Relaxed structures: Pnma SrH2(011) on R-3m Cs2O(10-14)

2 cells of SrH2(011) on 3 of Cs2O(10-14), with [01-1] along [20-2-1]; the film is strained by −1.4% and −2.6% in the plane and +1.1% along its normal. The learned potential PET-MAD placed the film on the substrate, for up to three pairs of terminations. DFT then relaxed up to 6 Å on each side of the interface, with the rest of the substrate held and the rest of the film rigid, and the same atoms of each slab alone.

The interface (42 Cs, 96 H, 21 O and 48 Sr atoms), relaxed in r2SCAN+rVV10:
207
Lattice="0 8.0178 0 -12.464 0 0 0 0 53.76" pbc="T T F"
Cs -10.406 0.737 7.05
Cs -6.251 0.737 7.05
Cs -2.096 0.737 7.05
Cs -10.395 4.386 7.357
Cs -6.24 4.386 7.357
Cs -2.086 4.386 7.357
O -8.333 2.345 7.725
O -4.178 2.345 7.725
O -0.023 2.345 7.725
O -10.39 5.192 10.074
O -6.236 5.192 10.074
O -2.081 5.192 10.074
Cs -8.314 7.126 10.147
Cs -4.16 7.126 10.147
Cs -0.005 7.126 10.147
Cs -12.462 3.229 10.308
Cs -8.308 3.229 10.308
Cs -4.153 3.229 10.308
Cs -10.387 5.491 12.967
Cs -6.232 5.491 12.967
Cs -2.077 5.491 12.967
O -8.309 7.424 13.02
O -4.155 7.424 13.02
O 0 7.424 13.02
Cs -10.387 1.339 13.073
Cs -6.232 1.339 13.073
Cs -2.077 1.339 13.073
Cs -8.309 7.644 15.85
Cs -4.155 7.644 15.85
Cs 0 7.644 15.85
O -10.387 1.559 15.903
O -6.232 1.559 15.903
O -2.077 1.559 15.903
Cs -8.309 3.492 15.956
Cs -4.155 3.492 15.956
Cs 0 3.492 15.956
Cs -10.387 1.779 18.733
Cs -6.232 1.779 18.733
Cs -2.077 1.779 18.733
O -8.309 3.712 18.786
O -4.155 3.712 18.786
O 0 3.712 18.786
Cs -10.387 5.645 18.839
Cs -6.232 5.645 18.839
Cs -2.077 5.645 18.839
Cs -4.142 7.791 21.306
Cs -4.092 3.957 21.597
Cs -12.397 4.095 21.647
Cs -8.393 4.078 21.632
O -1.943 5.941 21.591
O -6.313 5.881 21.699
O -10.369 6.159 21.718
Cs -8.285 7.907 21.928
Cs -0.055 7.899 22.058
O -4.238 0.708 23.764
Cs -6.002 6.463 24.431
Cs -6.204 2.35 24.465
Cs -2.398 6.299 24.451
Cs -10.342 6.139 24.859
O -8.039 0.374 25.119
Cs -10.521 1.772 25.082
Cs -2.452 1.96 25.157
O -0.222 7.868 25.244
H -8.283 5.572 26.985
H -1.983 5.629 27.249
H -5.838 1.781 27.274
Sr -7.486 7.953 27.31
H -3.254 0.088 27.45
H -12.056 1.969 27.382
H -4.524 4.114 27.422
Sr -0.676 7.854 27.539
H -9.996 0.01 27.612
H -10.706 4.104 27.575
Sr -6.937 3.854 27.991
Sr -0.684 3.889 28.11
H -7.938 1.844 28.773
H -1.619 1.848 28.843
H -6.328 6.02 28.771
Sr -3.876 6.139 28.836
Sr -3.979 1.991 28.87
Sr -10.257 2.039 28.986
H -12.433 5.947 28.954
Sr -10.087 6.041 28.967
H -8.664 4.245 29.9
H -2.491 4.286 29.899
H -11.577 0.258 30.03
H -5.267 0.254 30.018
H -5.702 3.456 30.196
H -11.908 3.473 30.318
H -8.517 7.481 30.368
H -2.27 7.457 30.398
Sr -7.141 1.586 31.219
H -9.534 1.867 31.232
H -3.337 1.868 31.183
Sr -6.948 5.678 31.25
H -10.775 5.838 31.232
H -4.556 5.84 31.155
Sr -0.944 1.58 31.267
Sr -0.733 5.671 31.31
Sr -3.857 3.882 32.313
Sr -10.249 7.898 32.334
Sr -4.023 7.89 32.31
H -7.633 3.642 32.382
H -1.436 3.637 32.403
Sr -10.073 3.877 32.351
H -6.443 7.657 32.421
H -0.2 7.659 32.444
H -11.556 2.043 33.269
H -5.324 2.043 33.269
H -8.78 6.053 33.273
H -2.549 6.053 33.273
H -8.443 1.183 33.767
H -2.211 1.183 33.767
H -11.891 5.188 33.775
H -5.659 5.188 33.775
H -9.524 3.602 34.621
H -3.292 3.602 34.621
H -10.812 7.616 34.622
H -4.58 7.616 34.622
Sr -7.113 3.344 34.737
Sr -0.881 3.344 34.737
Sr -6.991 7.35 34.735
Sr -0.759 7.35 34.735
Sr -10.231 1.62 35.737
Sr -3.999 1.62 35.737
Sr -10.105 5.627 35.734
Sr -3.873 5.627 35.734
H -6.41 1.355 35.849
H -0.178 1.355 35.849
H -7.694 5.367 35.851
H -1.462 5.367 35.851
H -11.556 3.779 36.699
H -5.324 3.779 36.699
H -8.78 7.79 36.703
H -2.549 7.79 36.703
H -8.443 2.919 37.197
H -2.211 2.919 37.197
H -11.891 6.924 37.205
H -5.659 6.924 37.205
H -10.812 1.335 38.051
H -4.58 1.335 38.051
H -9.524 5.338 38.05
H -3.292 5.338 38.05
Sr -6.991 1.069 38.165
Sr -0.759 1.069 38.165
Sr -7.113 5.08 38.166
Sr -0.881 5.08 38.166
Sr -10.231 3.357 39.167
Sr -3.999 3.357 39.167
Sr -10.105 7.364 39.164
Sr -3.873 7.364 39.164
H -6.41 3.092 39.279
H -0.178 3.092 39.279
H -7.694 7.103 39.281
H -1.462 7.103 39.281
H -8.78 1.508 40.132
H -2.549 1.508 40.132
H -11.556 5.516 40.129
H -5.324 5.516 40.129
H -11.891 0.643 40.634
H -5.659 0.643 40.634
H -8.443 4.656 40.626
H -2.211 4.656 40.626
H -10.812 3.072 41.481
H -4.58 3.072 41.481
H -9.524 7.075 41.48
H -3.292 7.075 41.48
Sr -6.991 2.806 41.595
Sr -0.759 2.806 41.595
Sr -7.113 6.817 41.596
Sr -0.881 6.817 41.596
Sr -10.056 1.08 42.619
Sr -3.824 1.08 42.619
Sr -10.281 5.09 42.621
Sr -4.049 5.09 42.621
H -7.65 0.83 42.713
H -1.418 0.83 42.713
H -6.455 4.838 42.712
H -0.223 4.838 42.712
H -8.816 3.262 43.565
H -2.584 3.262 43.565
H -11.524 7.27 43.559
H -5.292 7.27 43.559
H -11.775 2.414 44.004
H -5.543 2.414 44.004
H -8.562 6.422 44
H -2.33 6.422 44
Sr -6.969 0.661 45.05
Sr -0.737 0.661 45.05
H -9.348 0.807 44.96
H -3.116 0.807 44.96
H -10.985 4.819 44.959
H -4.753 4.819 44.959
Sr -7.133 4.671 45.051
Sr -0.901 4.671 45.051
Sr -10.039 2.85 45.989
Sr -3.807 2.85 45.989
Sr -10.294 6.86 45.991
Sr -4.062 6.86 45.991
H -7.656 2.627 46.171
H -1.424 2.627 46.171
H -6.446 6.637 46.171
H -0.214 6.637 46.171
H -11.288 0.968 46.708
H -5.056 0.968 46.708
H -9.055 4.97 46.714
H -2.823 4.97 46.714

The strained slab of Pnma SrH2(011) alone (96 H and 48 Sr atoms), relaxed in r2SCAN+rVV10:
144
Lattice="0 8.0178 0 -12.464 0 0 0 0 33.6" pbc="T T F"
H -12.148 1.742 7.063
H -5.916 1.742 7.063
H -8.177 5.75 7.064
H -1.945 5.75 7.064
H -9.568 0.066 7.549
H -3.336 0.066 7.549
H -10.756 4.076 7.548
H -4.524 4.076 7.548
Sr -6.922 3.855 7.782
Sr -0.69 3.855 7.782
Sr -7.17 7.864 7.782
Sr -0.938 7.864 7.782
Sr -10.245 2.032 8.709
Sr -4.013 2.032 8.709
Sr -10.079 6.041 8.71
Sr -3.847 6.041 8.71
H -7.863 1.898 8.785
H -1.631 1.898 8.785
H -12.461 5.907 8.785
H -6.229 5.907 8.785
H -11.668 0.27 9.765
H -5.436 0.27 9.765
H -8.657 4.279 9.764
H -2.425 4.279 9.764
H -11.922 3.452 10.155
H -5.69 3.452 10.155
H -8.404 7.461 10.156
H -2.172 7.461 10.156
H -9.572 1.853 11.03
H -3.34 1.853 11.03
H -10.753 5.861 11.031
H -4.521 5.861 11.031
Sr -7.162 1.637 11.141
Sr -0.93 1.637 11.141
Sr -6.932 5.646 11.14
Sr -0.7 5.646 11.14
Sr -10.08 3.889 12.16
Sr -3.848 3.889 12.16
Sr -10.246 7.899 12.159
Sr -4.014 7.899 12.159
H -7.669 3.665 12.275
H -1.437 3.665 12.275
H -6.424 7.672 12.275
H -0.192 7.672 12.275
H -11.552 2.077 13.115
H -5.319 2.077 13.115
H -8.776 6.088 13.119
H -2.544 6.088 13.119
H -8.438 1.218 13.613
H -2.206 1.218 13.613
H -11.886 5.222 13.621
H -5.654 5.222 13.621
H -9.52 3.636 14.467
H -3.288 3.636 14.467
H -10.807 7.651 14.468
H -4.575 7.651 14.468
Sr -7.108 3.378 14.583
Sr -0.876 3.378 14.583
Sr -6.987 7.385 14.581
Sr -0.754 7.385 14.581
Sr -10.226 1.655 15.583
Sr -3.994 1.655 15.583
Sr -10.1 5.662 15.58
Sr -3.868 5.662 15.58
H -6.406 1.39 15.695
H -0.174 1.39 15.695
H -7.689 5.402 15.697
H -1.457 5.402 15.697
H -11.552 3.814 16.545
H -5.319 3.814 16.545
H -8.776 7.824 16.549
H -2.544 7.824 16.549
H -8.438 2.954 17.043
H -2.206 2.954 17.043
H -11.886 6.959 17.051
H -5.654 6.959 17.051
H -10.807 1.37 17.897
H -4.575 1.37 17.897
H -9.52 5.373 17.896
H -3.288 5.373 17.896
Sr -6.987 1.104 18.011
Sr -0.754 1.104 18.011
Sr -7.108 5.115 18.012
Sr -0.876 5.115 18.012
Sr -10.226 3.391 19.013
Sr -3.994 3.391 19.013
Sr -10.1 7.398 19.01
Sr -3.868 7.398 19.01
H -6.406 3.126 19.125
H -0.174 3.126 19.125
H -7.689 7.138 19.127
H -1.457 7.138 19.127
H -8.776 1.543 19.978
H -2.544 1.543 19.978
H -11.552 5.551 19.975
H -5.319 5.551 19.975
H -11.886 0.678 20.48
H -5.654 0.678 20.48
H -8.438 4.691 20.472
H -2.206 4.691 20.472
H -10.807 3.106 21.327
H -4.575 3.106 21.327
H -9.52 7.11 21.326
H -3.288 7.11 21.326
Sr -6.987 2.84 21.441
Sr -0.754 2.84 21.441
Sr -7.108 6.851 21.442
Sr -0.876 6.851 21.442
Sr -10.052 1.114 22.465
Sr -3.82 1.114 22.465
Sr -10.276 5.125 22.467
Sr -4.044 5.125 22.467
H -7.645 0.865 22.559
H -1.413 0.865 22.559
H -6.45 4.873 22.558
H -0.218 4.873 22.558
H -8.811 3.297 23.411
H -2.579 3.297 23.411
H -11.52 7.305 23.405
H -5.288 7.305 23.405
H -8.557 6.457 23.846
H -2.325 6.457 23.846
H -11.77 2.449 23.85
H -5.538 2.449 23.85
H -9.343 0.842 24.806
H -3.111 0.842 24.806
H -10.98 4.854 24.805
H -4.748 4.854 24.805
Sr -6.965 0.695 24.895
Sr -0.733 0.695 24.895
Sr -7.128 4.705 24.897
Sr -0.896 4.705 24.897
Sr -10.035 2.885 25.835
Sr -3.803 2.885 25.835
Sr -10.29 6.894 25.837
Sr -4.058 6.894 25.837
H -7.651 2.662 26.017
H -1.419 2.662 26.017
H -6.441 6.672 26.017
H -0.209 6.672 26.017
H -11.283 1.003 26.554
H -5.051 1.003 26.554
H -9.05 5.004 26.56
H -2.818 5.004 26.56
